Relaxed structures from a DFT study of the aqueous equilibrium [Mn(HO2)2(H2O)4] + HO2⁻ ⇌ [Mn(HO2)3(H2O)3]⁻ + H2O; ligand, in any protonation state: peroxide

They can include metastable forms and fragments. Learned potentials proposed many of the starting structures.

A dissolved species (9 H, 1 Mn and 9 O atoms, charge -1, sextet), relaxed in B3LYP-D4 in a continuum of water:
19
pbc="F F F"
Mn 0.07 -0.074 -0.163
O 2.999 0.236 -0.184
O 1.806 0.972 -0.634
O 1.852 -1.607 1.509
O 0.847 -1.91 0.472
O -2.888 -0.188 -1.014
O -2.196 -0.827 0.123
O 0.097 0.366 2.118
O -0.666 -0.673 -2.226
O -1.26 1.76 -0.512
H 3.491 0.913 0.309
H 2.474 -1.021 1.013
H -2.295 -1.778 -0.059
H 0.815 -0.295 2.268
H 0.479 1.222 2.365
H -0.427 -0.055 -2.934
H -1.639 -0.487 -2.005
H -1.488 2.247 0.295
H -2.07 1.197 -0.741

A dissolved species (7 H, 1 Mn and 8 O atoms, charge -1, sextet), relaxed in B3LYP-D4 in a continuum of water:
16
pbc="F F F"
Mn 0.351 -0.195 0.151
O 0.184 -3.036 1.104
O 1.159 -1.944 0.964
O 0.859 1.112 1.677
O 0.559 2.52 1.373
O 1.117 0.949 -2.505
O 1.341 -0.242 -1.672
O -1.625 -1.253 0.333
O -0.843 1.599 -0.756
H 0.172 -3.193 2.064
H 0.005 2.786 2.126
H 0.788 0.568 -3.336
H -1.241 -2.122 0.611
H -2.111 -1.421 -0.49
H -0.251 1.645 -1.542
H -0.462 2.229 -0.102

A dissolved species (5 H, 1 Mn and 7 O atoms, charge -1, sextet), relaxed in B3LYP-D4 in a continuum of water:
13
pbc="F F F"
Mn 0.119 -0.278 -0.74
O 0.994 -1.901 1.524
O 1.303 -1.734 0.097
O -1.099 0.312 -3.233
O -0.732 -0.881 -2.454
O 0.329 2.125 0.881
O 0.649 1.684 -0.484
O -1.111 -0.196 1.142
H -0.787 0.695 1.404
H -2.054 0.385 -3.068
H 1.186 2.066 1.337
H 1.738 -1.452 1.961
H -0.535 -0.825 1.633

A dissolved species (7 H, 1 Mn and 8 O atoms, charge -1, sextet), relaxed in B3LYP-D4 in a continuum of water:
16
pbc="F F F"
Mn 0.404 0.091 0.094
O -1.29 -1.457 -1.812
O -0.747 -0.102 -1.634
O 2.362 -0.509 0.105
O 2.457 -1.63 -0.845
O -0.346 2.322 1.949
O -0.37 0.854 1.874
O -0.475 -1.979 0.675
O 0.745 2.298 -0.484
H -2.241 -1.293 -1.928
H 2.412 -2.408 -0.264
H -1.291 2.551 1.981
H -1.164 -1.92 1.355
H -0.958 -2.059 -0.185
H 0.311 2.635 0.339
H 0.192 2.605 -1.218

A dissolved species (7 H, 1 Mn and 8 O atoms, charge -1, sextet), relaxed in B3LYP-D4 in a continuum of water:
16
pbc="F F F"
Mn 0.268 0.21 -0.115
O 0.691 -2.684 0.498
O 1.453 -1.439 0.313
O -0.693 0.458 -1.937
O -1.802 -0.482 -2.159
O 1.787 1.621 -0.409
O 1.767 2.726 0.561
O -1.545 -1.153 0.453
O -0.297 1.47 1.662
H 0.846 -3.16 -0.336
H -1.414 -1.138 -2.763
H 2.584 2.583 1.069
H -1.887 -1.144 -0.471
H -0.971 -1.951 0.509
H 0.377 2.175 1.495
H -1.162 1.907 1.629

A dissolved species (5 H, 1 Mn and 7 O atoms, charge -1, sextet), relaxed in B3LYP-D4 in a continuum of water:
13
pbc="F F F"
Mn 0.717 0.113 0.346
O 2.062 1.445 1.009
O 2.761 2.009 -0.155
O 0.115 -1.184 1.82
O -1.349 -1.318 1.829
O 0.812 -0.573 -1.582
O -0.537 -0.688 -2.154
O -1.42 0.738 0.018
H 2.346 2.883 -0.247
H -1.492 -2.175 1.392
H -0.736 -1.636 -2.056
H -1.79 0.075 0.644
H -1.489 0.311 -0.865

A dissolved species (7 H, 1 Mn and 8 O atoms, charge -1, sextet), relaxed in B3LYP-D4 in a continuum of water:
16
pbc="F F F"
Mn 0.22 0.084 -0.175
O -1.176 0.631 1.275
O -0.856 0.104 2.61
O 2.243 1.748 0.926
O 1.88 1.26 -0.415
O -0.661 -1.323 -2.667
O 0.034 -1.593 -1.4
O -1.114 1.14 -1.741
O 1.08 -1.327 1.446
H -1.661 -0.388 2.844
H 1.833 2.629 0.95
H 0.062 -1.324 -3.317
H -2.02 1.308 -1.44
H -1.165 0.335 -2.313
H 0.874 -2.262 1.292
H 0.429 -1.021 2.125

A dissolved species (9 H, 1 Mn and 9 O atoms, charge -1, sextet), relaxed in B3LYP-D4 in a continuum of water:
19
pbc="F F F"
Mn -0.051 0.279 -0.413
O 1.494 0.725 0.954
O 1.761 -0.478 1.765
O 0.137 2.807 -2.025
O 0.494 1.383 -2.117
O -1.5 -0.995 -1.254
O -1.404 -2.311 -0.593
O 1.282 -1.712 -0.7
O -0.972 -0.741 1.666
O -1.361 2.105 0.067
H 0.517 -2.32 -0.647
H -1.226 -1.566 1.211
H 0.976 3.229 -1.773
H -0.927 2.674 -0.617
H -2.053 -2.847 -1.077
H 2.386 -0.156 2.435
H -1.168 2.524 0.92
H -0.067 -0.89 2.009
H 1.682 -1.711 0.189

A dissolved species (7 H, 1 Mn and 8 O atoms, charge -1, sextet), relaxed in B3LYP-D4 in a continuum of water:
16
pbc="F F F"
Mn -0.191 -0.069 -0.182
O -0.675 0.143 2.208
O -0.182 1.456 2.569
O 1.133 -1.532 0.43
O 1.377 -1.496 1.878
O 0.515 -0.463 -2.459
O -0.639 -1.044 -3.115
O -1.953 -0.705 -0.993
O 0.312 1.885 0.111
H -2.654 -0.04 -1.05
H 0.09 1.797 1.634
H -1.33 -0.943 -2.343
H 2.236 -1.043 1.945
H 1.231 2.116 -0.088
H 0.622 0.393 -2.914
H 0.108 -0.453 2.371

A dissolved species (5 H, 1 Mn and 7 O atoms, charge -1, sextet), relaxed in B3LYP-D4 in a continuum of water:
13
pbc="F F F"
Mn -0.136 -0.088 0.831
O -1.766 0.253 1.928
O -1.969 1.71 1.945
O 0.972 -2.455 -0.452
O 0.554 -2.013 0.886
O 0.433 0.444 -2.174
O -0.458 -0.475 -1.495
O 1.194 1.257 0.12
H 0.841 0.918 -1.357
H 1.02 2.185 0.33
H -2.699 1.828 1.315
H 1.926 -2.259 -0.463
H 0.087 -1.306 -1.415

A dissolved species (7 H, 1 Mn and 8 O atoms, charge -1, sextet), relaxed in B3LYP-D4 in a continuum of water:
16
pbc="F F F"
Mn -0.175 -0.065 -0.062
O -0.072 0.938 -1.882
O 0.748 2.157 -1.802
O -1.869 0.094 1.136
O -2.85 -0.97 0.876
O 1.448 -1.208 0.567
O 2.529 -0.389 1.137
O 0.881 1.758 0.882
O -1.187 -1.877 -1.004
H 1.561 1.901 -2.271
H -3.602 -0.484 0.497
H 2.57 -0.701 2.057
H 1.691 1.24 1.094
H 1.05 2.17 0.003
H -1.966 -1.837 -0.396
H -0.756 -2.729 -0.832

A dissolved species (5 H, 1 Mn and 7 O atoms, charge -1, sextet), relaxed in B3LYP-D4 in a continuum of water:
13
pbc="F F F"
Mn -0.377 0.675 -0.137
O -1.278 -0.799 0.962
O -0.353 -1.921 1.179
O 0.984 1.918 0.771
O 2.266 1.228 0.973
O -1.402 1.618 -1.58
O -2.748 1.029 -1.65
O 1.292 -0.74 -0.662
H 1.966 -0.262 -0.127
H -0.867 -2.681 0.857
H 2.225 0.959 1.907
H -2.679 0.435 -2.417
H 0.97 -1.46 -0.074

A dissolved species (7 H, 1 Mn and 8 O atoms, charge -1, sextet), relaxed in B3LYP-D4 in a continuum of water:
16
pbc="F F F"
Mn 0.206 -0.052 -0.029
O 0.641 -0.995 -1.832
O -0.447 -0.873 -2.814
O 0.965 1.847 0.358
O 2.194 1.816 1.165
O -1.019 -1.02 1.348
O -2.437 -0.981 0.957
O 2.1 -0.842 0.962
O -1.718 0.735 -1.03
H -1.563 0.215 -1.852
H 2.396 0.055 1.256
H 1.899 2.166 2.023
H -2.853 -0.525 1.708
H -2.297 0.175 -0.463
H -0.032 -0.362 -3.529
H 1.965 -1.358 1.773

A dissolved species (7 H, 1 Mn and 8 O atoms, charge -1, sextet), relaxed in B3LYP-D4 in a continuum of water:
16
pbc="F F F"
Mn 0.155 -0.25 0.208
O -2.404 0.863 0.91
O -1.389 -0.002 1.535
O -1.448 1.172 -1.692
O -0.079 1.291 -1.155
O 2.914 0.425 1.653
O 1.793 1.275 1.305
O 1.693 -1.52 0.624
O -1.038 -1.506 -1.332
H 2.118 -1.925 -0.145
H -1.373 -0.709 -1.804
H -1.988 1.205 -0.866
H -3.188 0.289 0.895
H 2.567 -0.467 1.245
H -0.487 -1.978 -1.976
H 2.154 1.837 0.595

A dissolved species (7 H, 1 Mn and 8 O atoms, charge -1, sextet), relaxed in B3LYP-D4 in a continuum of water:
16
pbc="F F F"
Mn -0.09 0.288 0.256
O -0.379 -2.187 1.901
O -0.807 -0.78 1.882
O -1.687 2.787 -0.217
O -0.797 2.184 0.787
O 2.786 -0.374 -0.224
O 1.912 0.782 0.029
O -1.482 0.472 -1.5
O 0.514 -1.794 -0.631
H 1.474 -1.577 -0.586
H -1.745 1.408 -1.316
H 3.253 -0.114 -1.036
H -2.528 2.873 0.264
H 0.34 -2.187 2.556
H 0.311 -2.251 0.218
H -1.077 0.47 -2.382

A dissolved species (7 H, 1 Mn and 8 O atoms, charge -1, sextet), relaxed in B3LYP-D4 in a continuum of water:
16
pbc="F F F"
Mn 0.064 0.307 -0.028
O 0.471 2.157 2.493
O -0.411 1.028 2.274
O 0.468 -2.619 -0.235
O 0.448 -1.56 0.785
O -1.871 0.838 -0.534
O -2.299 0.206 -1.79
O 1.424 1.824 0.186
O 0.27 -0.649 -2.096
H 0.989 2.134 1.589
H 1.37 -2.972 -0.159
H 0.348 -1.56 -1.73
H -0.048 0.345 2.867
H -2.891 -0.503 -1.484
H 2.352 1.552 0.171
H -0.684 -0.53 -2.308

A dissolved species (7 H, 1 Mn and 8 O atoms, charge -1, sextet), relaxed in B3LYP-D4 in a continuum of water:
16
pbc="F F F"
Mn 0.084 0.039 -0.175
O 2.743 -0.626 -1.726
O 2.482 -0.474 -0.31
O -0.525 2.611 1.142
O 0.624 1.891 0.573
O -0.098 -1.579 1.104
O -1.336 -1.516 1.896
O 0.297 -0.269 -2.191
O -2.091 0.553 0.292
H 2.609 -1.376 0.037
H -0.597 3.389 0.563
H -1.776 -2.353 1.67
H 1.768 -0.532 -2.082
H -0.164 -1.046 -2.538
H -2.159 -0.114 1.012
H -1.86 1.403 0.732

A dissolved species (9 H, 1 Mn and 9 O atoms, charge -1, sextet), relaxed in B3LYP-D4 in a continuum of water:
19
pbc="F F F"
Mn 0.177 -0.325 -0.1
O -2.386 0.348 1.479
O -1.142 -0.329 1.899
O 0.67 0.24 -2.044
O -0.274 1.25 -2.553
O 2.261 -2.306 0.741
O 0.938 -2.258 0.101
O 1.98 0.307 1.139
O -1.936 -1.018 -0.649
O -0.681 1.818 0.139
H -0.776 0.271 2.572
H 0.319 1.908 -2.952
H 2.85 -2.547 0.007
H 2.598 0.906 0.692
H 2.401 -0.588 1.114
H -2.361 -0.491 0.109
H -2.248 -0.605 -1.469
H -1.515 1.483 0.587
H -0.877 1.935 -0.812

A dissolved species (7 H, 1 Mn and 8 O atoms, charge -1, sextet), relaxed in B3LYP-D4 in a continuum of water:
16
pbc="F F F"
Mn -0.206 -0.031 -0.187
O -0.58 0.207 2.216
O -0.057 1.517 2.544
O 1.09 -1.535 0.382
O 1.436 -1.464 1.808
O 0.347 -0.32 -2.516
O -0.864 -0.808 -3.144
O -2.044 -0.505 -0.94
O 0.371 1.911 0.068
H -2.447 -1.311 -0.586
H 0.192 1.842 1.597
H -1.5 -0.756 -2.321
H 2.298 -1.013 1.805
H 1.292 2.107 -0.156
H 0.47 0.557 -2.924
H 0.202 -0.398 2.353

A dissolved species (9 H, 1 Mn and 9 O atoms, charge -1, sextet), relaxed in B3LYP-D4 in a continuum of water:
19
pbc="F F F"
Mn -0.316 -0.51 -0.049
O 1.159 1.741 1.409
O 1.637 0.476 0.815
O -0.042 1.841 -0.844
O -1.402 2.337 -0.79
O 0.973 -0.836 -2.055
O 1.428 -2.211 -2.011
O -0.886 0.302 1.992
O 0.248 -2.466 0.197
O -2.126 -0.113 -0.921
H 2.018 -0.001 1.572
H 0.359 2.05 0.074
H -1.893 1.439 -0.841
H 1.799 -0.326 -1.96
H 1.031 -2.479 -1.086
H -0.173 1.025 1.969
H -1.737 0.766 1.985
H 0.821 -2.638 0.958
H -2.9 -0.397 -0.416

A dissolved species (9 H, 1 Mn and 9 O atoms, charge -1, sextet), relaxed in B3LYP-D4 in a continuum of water:
19
pbc="F F F"
Mn -0.155 0.095 0.21
O 2.022 0.694 -0.73
O 2.043 2.143 -0.713
O -0.521 0.491 -2.06
O 0.655 -0.12 -2.708
O 0.376 -0.835 2.222
O -0.776 -1.633 2.673
O 0.515 -1.831 -0.751
O -2.062 -0.773 0.778
O -0.141 2.094 0.613
H -0.192 -2.49 -0.825
H -0.067 2.337 1.546
H -1.642 -1.21 1.684
H 0.472 -0.159 2.916
H -1.267 -0.009 -2.432
H 1.2 2.315 -0.154
H -2.732 -0.129 1.054
H 0.631 -1.43 -1.668
H 1.639 0.449 -1.656

A dissolved species with 12 outer waters (31 H, 1 Mn and 20 O atoms, charge -1, sextet), relaxed in B3LYP-D4 in a continuum of water:
52
pbc="F F F"
Mn 0.022 0.083 -0.055
O 0.845 -0.772 -1.819
O 0.032 -0.604 -3.023
O 0.146 2.173 0.078
O 1.176 2.741 0.939
O -1.094 -0.643 1.577
O -2.497 -0.259 1.662
O 1.836 -0.766 0.844
O -1.828 0.329 -1.335
H -1.373 0.072 -2.172
H 2.562 -0.104 0.912
H 0.8 2.625 1.856
H -2.45 0.728 1.603
H -2.464 -0.411 -1.179
H 0.428 0.199 -3.466
H 1.807 -1.288 1.683
O 3.465 1.381 0.583
H 4.169 1.713 1.16
H 2.672 1.958 0.745
O -0.016 2.511 3.36
H 0.003 1.564 3.641
H -0.895 2.615 2.941
O 0.525 -3.382 -1.134
H 0.132 -3.35 -0.233
H 0.705 -2.431 -1.369
O -3.348 -1.958 -1.153
H -4.224 -1.916 -1.563
H -2.767 -2.399 -1.825
O -0.075 -0.192 3.916
H -0.523 -0.375 3.021
H -0.737 -0.402 4.591
O -2.099 2.458 1.472
H -2.757 3.051 1.081
H -1.31 2.455 0.855
O 1.52 -2.326 3.075
H 0.815 -2.828 2.609
H 1.023 -1.631 3.561
O -1.529 -2.991 -2.925
H -0.859 -3.326 -2.279
H -1.119 -2.151 -3.212
O 0.997 1.628 -4.148
H 0.807 2.32 -3.458
H 0.454 1.874 -4.912
O 0.536 3.435 -2.191
H 0.36 2.958 -1.321
H -0.252 3.975 -2.35
O -0.583 -3.218 1.444
H -0.92 -2.272 1.495
H -1.331 -3.786 1.679
O 3.331 0.307 -2.063
H 2.422 -0.089 -2.013
H 3.461 0.716 -1.185

A dissolved species with 12 outer waters (31 H, 1 Mn and 20 O atoms, charge -1, sextet), relaxed in B3LYP-D4 in a continuum of water:
52
pbc="F F F"
Mn 0.157 -0.549 -0.401
O 0.128 -1.563 -2.212
O -0.575 -0.814 -3.257
O 1.085 1.319 -0.29
O 2.49 1.258 0.105
O -1.155 -1.311 1.051
O -2.526 -1.409 0.552
O 2.058 -1.392 0.341
O -1.789 0.494 -1.202
H -1.674 0.141 -2.113
H 2.535 -0.53 0.381
H 2.47 1.634 1.028
H -3.053 -0.978 1.275
H -2.364 -0.147 -0.719
H 0.121 -0.174 -3.563
H 2.049 -1.748 1.266
O 1.665 0.598 -3.955
H 2.111 -0.282 -3.943
H 1.718 0.897 -4.875
O 1.303 0.16 4.064
H 1.567 -0.713 3.695
H 0.381 0.294 3.735
O 2.34 -2.072 -3.568
H 1.54 -1.952 -2.973
H 1.955 -2.482 -4.36
O -0.601 -3.332 2.613
H -1.143 -3.23 3.41
H -0.878 -2.574 2.006
O 1.872 -2.318 2.885
H 0.992 -2.786 2.874
H 2.517 -2.954 3.229
O 0.464 3.312 -2.006
H -0.455 3.454 -1.711
H 0.775 2.576 -1.414
O -0.165 -2.737 -5.259
H -0.331 -2.327 -6.12
H -0.384 -2.037 -4.603
O -3.801 -0.107 2.615
H -4.369 0.609 2.295
H -2.947 0.327 2.858
O -2.15 3.167 -0.758
H -3.052 3.482 -0.917
H -2.158 2.201 -0.961
O -0.386 2.775 1.417
H -1.108 3.081 0.83
H 0.198 2.248 0.8
O 2.308 2.256 2.621
H 2.005 1.483 3.166
H 1.503 2.79 2.504
O -1.174 0.619 2.918
H -0.95 1.444 2.418
H -1.119 -0.101 2.228

A dissolved species with 12 outer waters (31 H, 1 Mn and 20 O atoms, charge -1, sextet), relaxed in B3LYP-D4 in a continuum of water:
52
pbc="F F F"
Mn -0.006 -0.025 0.12
O -2.769 0.441 1.243
O -1.498 -0.207 1.541
O -0.2 2.573 -1.345
O 0.776 1.793 -0.591
O 2.643 -0.634 1.696
O 1.516 0.209 2.045
O 1.238 -1.626 -0.144
O -1.206 0.103 -1.796
H 0.785 -2.478 0.025
H -1.021 1.05 -1.99
H -0.848 2.827 -0.625
H -3.131 -0.116 0.508
H 2.194 -1.183 0.939
H -0.82 -0.444 -2.531
H 1.864 1.136 1.904
O -0.41 -3.949 0.255
H -0.921 -3.76 -0.566
H -0.961 -3.562 0.976
O -3.431 -1.098 -0.939
H -2.734 -0.559 -1.391
H -4.262 -0.891 -1.392
O -1.925 -2.728 2.244
H -2.868 -2.916 2.129
H -1.815 -1.765 1.986
O 4.391 1.131 0.282
H 3.956 1.179 -0.6
H 3.869 0.456 0.765
O -1.856 3.015 0.702
H -2.242 2.122 0.856
H -1.248 3.158 1.469
O -0.137 3.294 2.864
H 0.759 3.142 2.51
H -0.387 2.443 3.304
O 2.249 2.719 1.355
H 1.673 2.536 0.553
H 3.147 2.456 1.065
O 2.311 -1.444 -2.54
H 1.938 -1.575 -1.613
H 2.568 -0.495 -2.538
O 2.874 1.258 -2.083
H 2.038 1.516 -1.584
H 3.032 1.963 -2.729
O -1.874 -3.279 -2.03
H -1.271 -2.753 -2.599
H -2.5 -2.621 -1.663
O -0.15 -1.627 -3.543
H -0.19 -1.513 -4.504
H 0.817 -1.573 -3.285
O -0.965 0.884 3.905
H -1.819 0.976 4.353
H -1.174 0.441 3.03

A dissolved species with 12 outer waters (31 H, 1 Mn and 20 O atoms, charge -1, sextet), relaxed in B3LYP-D4 in a continuum of water:
52
pbc="F F F"
Mn -0.104 -0.187 -0.179
O -2.7 0.734 0.917
O -1.599 -0.162 1.255
O -1.818 1.866 -1.411
O -0.406 1.659 -1.093
O 2.096 -0.298 1.981
O 1.664 0.771 1.104
O 1.186 -1.772 0.139
O -1.029 -1.278 -1.938
H 0.764 -2.641 0.19
H -1.854 -0.875 -2.252
H -2.263 1.542 -0.587
H -3.432 0.095 0.71
H 1.813 -1.096 1.406
H -0.357 -1.146 -2.673
H 2.471 0.904 0.503
O 0.929 -0.809 -3.674
H 0.937 0.177 -3.67
H 1.688 -1.052 -3.09
O 0.917 1.946 -3.314
H 0.407 2.487 -3.935
H 0.34 1.854 -2.487
O 2.88 -1.328 -1.799
H 2.265 -1.608 -1.045
H 3.532 -2.037 -1.9
O -1.219 -3.765 -0.709
H -1.185 -2.941 -1.247
H -1.771 -4.379 -1.215
O 0.592 3.707 0.262
H 0.517 3.478 1.213
H 0.151 2.946 -0.214
O 0.124 3.063 3.018
H 0.832 3.361 3.608
H 0.017 2.104 3.221
O -0.229 0.293 3.482
H 0.647 0.027 3.131
H -0.827 0.193 2.686
O -2.433 -2.66 1.554
H -2.108 -1.719 1.448
H -2.015 -3.142 0.804
O 2.686 3.312 -1.606
H 2.116 2.925 -2.309
H 2.054 3.518 -0.88
O -4.524 -1.248 0.392
H -3.947 -1.922 0.823
H -5.323 -1.209 0.941
O 3.69 1.006 -0.517
H 3.408 1.817 -1.009
H 3.486 0.233 -1.094
O -0.936 -2.506 3.983
H -0.686 -1.562 3.914
H -1.446 -2.674 3.161

A dissolved species with 12 outer waters (33 H, 1 Mn and 21 O atoms, charge -1, sextet), relaxed in B3LYP-D4 in a continuum of water:
55
pbc="F F F"
Mn 0.133 -0.338 0.206
O 3.107 0.233 0.431
O 1.89 0.886 -0.049
O 2.01 -1.693 2.042
O 1.182 -2.067 0.893
O -2.988 -0.442 -0.33
O -1.957 -1.201 0.383
O -0.072 0.09 2.431
O 0.215 -1.095 -1.905
O -1.155 1.385 -0.489
H 3.653 0.987 0.771
H 2.595 -1.007 1.632
H -2.12 -2.159 0.133
H 0.7 -0.437 2.722
H 0.088 1.017 2.731
H 0.808 -0.471 -2.386
H -0.669 -1.043 -2.343
H -1.376 2.061 0.203
H -1.988 0.816 -0.544
O -2.37 -1.101 -2.762
H -2.7 -0.815 -1.843
H -2.732 -0.469 -3.4
O 1.915 0.934 -2.723
H 2.011 0.969 -1.729
H 1.17 1.55 -2.899
O 0.076 -4.422 1.144
H 0.669 -5.052 0.71
H 0.547 -3.532 1.089
O 0.222 2.733 3.041
H 0.872 3.037 2.352
H 0.527 3.086 3.889
O -2.065 3.03 1.487
H -1.368 2.962 2.175
H -2.73 2.332 1.7
O -0.447 2.44 -2.907
H -0.375 3.401 -2.808
H -0.744 2.112 -2.021
O 1.88 3.269 0.997
H 1.598 3.923 0.34
H 1.83 2.364 0.541
O -3.84 0.932 1.773
H -3.597 0.4 0.956
H -4.774 1.164 1.661
O -2.183 -3.813 -2.93
H -2.264 -2.829 -2.976
H -1.303 -4.009 -3.287
O 4.481 2.451 1.321
H 3.64 2.964 1.295
H 4.72 2.402 2.26
O -2.258 -3.78 -0.15
H -2.167 -3.891 -1.125
H -1.41 -4.101 0.247
O 3.188 -2.355 -0.898
H 3.524 -1.452 -0.764
H 2.403 -2.358 -0.288

A dissolved species with 12 outer waters (33 H, 1 Mn and 21 O atoms, charge -1, sextet), relaxed in B3LYP-D4 in a continuum of water:
55
pbc="F F F"
Mn 0.181 -0.577 0.373
O 3.125 -0.347 0.894
O 2.049 0.436 0.286
O 1.643 -2.041 2.447
O 0.794 -2.351 1.294
O -2.174 -0.776 -1.538
O -1.951 -1.364 -0.211
O -0.308 -0.031 2.533
O 0.401 -1.337 -1.779
O -0.865 1.225 -0.555
H 3.643 0.34 1.386
H 2.337 -1.471 2.029
H -1.914 -2.358 -0.376
H 0.371 -0.585 2.968
H -0.156 0.908 2.807
H 0.979 -0.674 -2.219
H -0.542 -1.13 -2.024
H -1.413 1.726 0.104
H -1.508 0.635 -1.064
O -2.702 -4.327 -3.191
H -3.248 -3.501 -3.119
H -2.03 -4.126 -3.86
O 0.47 2.811 -2.283
H -0.129 3.11 -2.983
H -0.085 2.265 -1.663
O -4.128 -2.076 -2.682
H -3.398 -1.535 -2.232
H -4.425 -1.537 -3.43
O -0.068 2.628 2.952
H 0.739 2.814 2.394
H 0.087 3.042 3.814
O -2.364 2.437 1.372
H -1.628 2.601 2.003
H -2.738 1.572 1.654
O 2.058 2.843 1.368
H 2.006 3.507 0.639
H 2.014 1.942 0.922
O -1.815 -3.971 -0.586
H -0.883 -4.261 -0.437
H -2.027 -4.175 -1.527
O -3.063 -0.216 2.054
H -2.179 -0.252 2.475
H -2.884 -0.645 1.188
O 0.786 -4.639 0.086
H 1.402 -4.581 -0.658
H 0.906 -3.775 0.599
O 1.791 4.626 -0.725
H 1.318 4.027 -1.354
H 2.637 4.824 -1.155
O 2.287 0.635 -2.372
H 1.733 1.426 -2.533
H 2.316 0.579 -1.374
O 4.431 1.733 2.168
H 4.464 1.643 3.132
H 3.658 2.321 1.989

A dissolved species with 12 outer waters (33 H, 1 Mn and 21 O atoms, charge -1, sextet), relaxed in B3LYP-D4 in a continuum of water:
55
pbc="F F F"
Mn -0.309 0.362 -0.547
O 0.144 0.737 -2.572
O 0.412 -0.442 -3.4
O -0.277 2.467 -0.017
O 0.51 2.717 1.195
O -1.003 -0.459 1.324
O -2.28 -1.161 1.293
O 1.758 0.454 0.559
O -2.518 0.217 -1.096
H -2.566 -0.344 -1.908
H 1.581 1.351 0.937
H -0.098 2.406 1.914
H -2.529 -1.163 2.258
H -2.849 -0.329 -0.356
H 1.4 -0.394 -3.516
H 1.699 -0.167 1.319
O 0.199 -1.825 -1.126
H -0.587 -2.411 -0.986
H 0.283 -1.648 -2.091
O 0.975 4.351 -1.427
H 1.599 4.719 -0.785
H 0.477 3.641 -0.921
O 1.082 -1.586 2.402
H 0.221 -1.28 1.977
H 1.499 -2.199 1.757
O -2.729 3.106 0.813
H -1.821 2.925 0.431
H -2.764 4.064 0.942
O 2.322 -2.928 0.221
H 1.555 -2.617 -0.318
H 3.024 -2.297 -0.035
O -2.591 -0.875 3.975
H -1.786 -1.364 4.276
H -2.3 0.054 3.899
O 3.79 -0.672 -0.856
H 3.147 -0.134 -0.332
H 4.668 -0.377 -0.572
O -1.916 -3.311 -0.321
H -2.131 -2.601 0.334
H -2.683 -3.346 -0.913
O 1.845 2.567 -3.415
H 1.155 1.896 -3.126
H 1.728 3.283 -2.754
O 3.096 0.034 -3.461
H 3.393 -0.216 -2.555
H 2.922 0.998 -3.408
O -2.321 -1.175 -3.47
H -1.36 -1.034 -3.599
H -2.421 -2.136 -3.4
O -1.417 1.621 2.87
H -2.073 2.152 2.372
H -1.266 0.819 2.28
O -0.321 -2.322 4.636
H 0.15 -2.011 5.424
H 0.283 -2.12 3.877

A dissolved species with 12 outer waters (33 H, 1 Mn and 21 O atoms, charge -1, sextet), relaxed in B3LYP-D4 in a continuum of water:
55
pbc="F F F"
Mn 0.626 -0.872 -0.445
O 1.265 -1.369 -2.409
O 0.216 -1.995 -3.216
O 1.406 1.103 -0.364
O 2.379 1.315 0.706
O -0.728 -0.882 1.256
O -1.863 -1.751 0.944
O 2.456 -1.38 0.825
O -1.454 -0.702 -1.524
H -1.218 -1.381 -2.196
H 2.711 -0.438 0.97
H 1.819 1.62 1.467
H -2.439 -1.67 1.755
H -1.997 -1.133 -0.831
H 0.039 -1.297 -3.9
H 2.069 -1.681 1.689
O 0.119 -3.187 -0.222
H -0.743 -3.064 0.23
H -0.096 -3.573 -1.085
O -0.17 0.176 -4.893
H -0.685 0.748 -4.283
H 0.772 0.413 -4.722
O -0.637 2.842 -0.546
H -1.036 2.542 -1.389
H 0.165 2.259 -0.444
O -1.637 1.618 -2.914
H -2.535 1.855 -3.188
H -1.73 0.786 -2.39
O 0.836 2.06 2.834
H -0.093 1.945 2.489
H 0.912 2.992 3.086
O -3.969 1.228 2.843
H -3.121 1.436 2.366
H -4.671 1.373 2.19
O 1.439 0.151 4.72
H 1.198 0.881 4.1
H 0.804 0.222 5.449
O 0.948 -2.001 3.001
H 0.231 -1.621 2.417
H 1.114 -1.299 3.669
O -1.552 1.55 1.703
H -1.389 2.047 0.865
H -1.28 0.596 1.499
O 3.379 -2.81 -1.536
H 2.604 -2.383 -1.988
H 3.289 -2.471 -0.625
O 2.453 0.388 -4.047
H 2.515 1.207 -3.502
H 2.087 -0.29 -3.411
O -3.371 -1.423 3.141
H -4.176 -1.962 3.145
H -3.684 -0.484 3.067
O 2.5 2.538 -2.291
H 2.069 1.999 -1.56
H 1.855 3.229 -2.503
